Relaxed crystal structures

Ag3ZrF7 (Cm), relaxed in r2SCAN:
{"group": "Cm", "cell": {"a": 7.726, "b": 7.62, "c": 6.274, "beta": 120.05}, "sites": [["Ag", "2a", 0, 0, 0], ["Ag", "4b", 0.0117, 0.2139, 0.6085], ["Zr", "2a", 0.5572, 0, 0.1097], ["F", "2a", 0.3397, 0, 0.2062], ["F", "2a", 0.6296, 0, 0.8302], ["F", "2a", 0.8707, 0, 0.2814], ["F", "4b", 0.1475, 0.2894, 0.3422], ["F", "4b", 0.3664, 0.19, 0.8666]]}

Ag3ZrF7 (Cm), relaxed in r2SCANh:
{"group": "Cm", "cell": {"a": 7.797, "b": 7.61, "c": 6.34, "beta": 120.94}, "sites": [["Ag", "2a", 0, 0, 0], ["Ag", "4b", 0.006, 0.2268, 0.5827], ["Zr", "2a", 0.5538, 0, 0.09], ["F", "2a", 0.3403, 0, 0.1857], ["F", "2a", 0.6348, 0, 0.8229], ["F", "2a", 0.8663, 0, 0.2764], ["F", "4b", 0.1391, 0.2842, 0.3123], ["F", "4b", 0.3643, 0.1871, 0.8406]]}

Na3ZrF7 (Cm), no spin, relaxed in r2SCAN:
{"group": "Cm", "cell": {"a": 7.586, "b": 7.708, "c": 6.214, "beta": 124.25}, "sites": [["Na", "2a", 0, 0, 0], ["Na", "4b", -0.0233, 0.2698, 0.4387], ["Zr", "2a", 0.5314, 0, -0.0223], ["F", "2a", 0.3368, 0, 0.1126], ["F", "2a", 0.6398, 0, 0.7348], ["F", "2a", 0.8628, 0, 0.2409], ["F", "4b", 0.1093, 0.2682, 0.1803], ["F", "4b", 0.3281, 0.1763, 0.6989]]}

Ag3F5 (C2/m), relaxed in r2SCAN:
{"group": "C2/m", "cell": {"a": 6.929, "b": 10.996, "c": 6.704, "beta": 111.15}, "sites": [["Ag", "2a", 0, 0, 0], ["Ag", "2d", 0, 0.5, 0.5], ["Ag", "4g", 0, 0.3272, 0], ["Ag", "4h", 0, 0.1619, 0.5], ["F", "4i", 0.1473, 0, 0.4044], ["F", "8j", 0.0764, 0.3222, 0.3348], ["F", "8j", 0.1803, 0.1342, 0.9374]]}

Ag3F5 (P21/m), relaxed in r2SCAN:
{"group": "P2_1/m", "cell": {"a": 3.498, "b": 7.75, "c": 8.414, "beta": 90.72}, "sites": [["Ag", "2e", 0.1946, 0.25, 0.5053], ["Ag", "4f", 0.3799, 0.003, 0.8091], ["F", "2a", 0, 0, 0], ["F", "2e", 0.4853, 0.25, 0.8842], ["F", "2e", 0.7081, 0.25, 0.2787], ["F", "4f", 0.231, 0.5459, 0.3741]]}

LiAg4F7 (P1), relaxed in r2SCAN:
{"group": "P1", "cell": {"a": 3.313, "b": 5.52, "c": 9.321, "alpha": 107.33, "beta": 92.18, "gamma": 100.49}, "sites": [["Li", "1a", 0, 0, 0], ["Ag", "1a", -0.0192, 0.196, 0.4096], ["Ag", "1a", 0.1048, 0.4491, 0.8512], ["Ag", "1a", 0.3445, 0.8174, 0.6281], ["Ag", "1a", 0.6515, 0.5859, 0.2115], ["F", "1a", 0.013, 0.2427, 0.1919], ["F", "1a", 0.2588, 0.7483, 0.0556], ["F", "1a", -0.0455, 0.1751, 0.6351], ["F", "1a", 0.2845, 0.8843, 0.3749], ["F", "1a", 0.4241, 0.1939, 0.9186], ["F", "1a", 0.6912, 0.5156, 0.4711], ["F", "1a", 0.7986, 0.7266, 0.8008]]}

SrAgF4 (I4/mcm), relaxed in r2SCAN:
{"group": "I4/mcm", "cell": {"a": 5.754, "c": 11.133}, "sites": [["Ag", "4d", 0, 0.5, 0], ["Sr", "4a", 0, 0, 0.25], ["F", "16l", 0.1875, 0.6875, 0.129]]}

Ag6SiF12 (R-3), relaxed in r2SCAN:
{"group": "R-3", "cell": {"a": 9.94, "c": 9.58}, "sites": [["Ag", "18f", 0.044, 0.2471, 0.6547], ["Si", "3a", 0, 0, 0], ["F", "18f", 0.0242, 0.2343, 0.3993], ["F", "18f", 0.0604, 0.1608, 0.8986]]}

Ag6SiF12 (P-1), relaxed in r2SCAN:
{"group": "P-1", "cell": {"a": 8.26, "b": 6.307, "c": 9.017, "alpha": 124.45, "beta": 118.25, "gamma": 44.57}, "sites": [["Ag", "1a", 0, 0, 0], ["Ag", "1d", 0.5, 0, 0], ["Ag", "2i", 0.0166, 0.6912, 0.2368], ["Ag", "2i", 0.451, 0.6901, 0.4149], ["Si", "1g", 0, 0.5, 0.5], ["F", "2i", 0.2055, 0.1153, 0.0322], ["F", "2i", 0.2483, 0.6443, 0.1163], ["F", "2i", 0.5978, 0.148, 0.2828], ["F", "2i", 0.8541, 0.5119, 0.2936], ["F", "2i", 0.2566, 0.2176, 0.4128], ["F", "2i", -0.0007, 0.8008, 0.542]]}
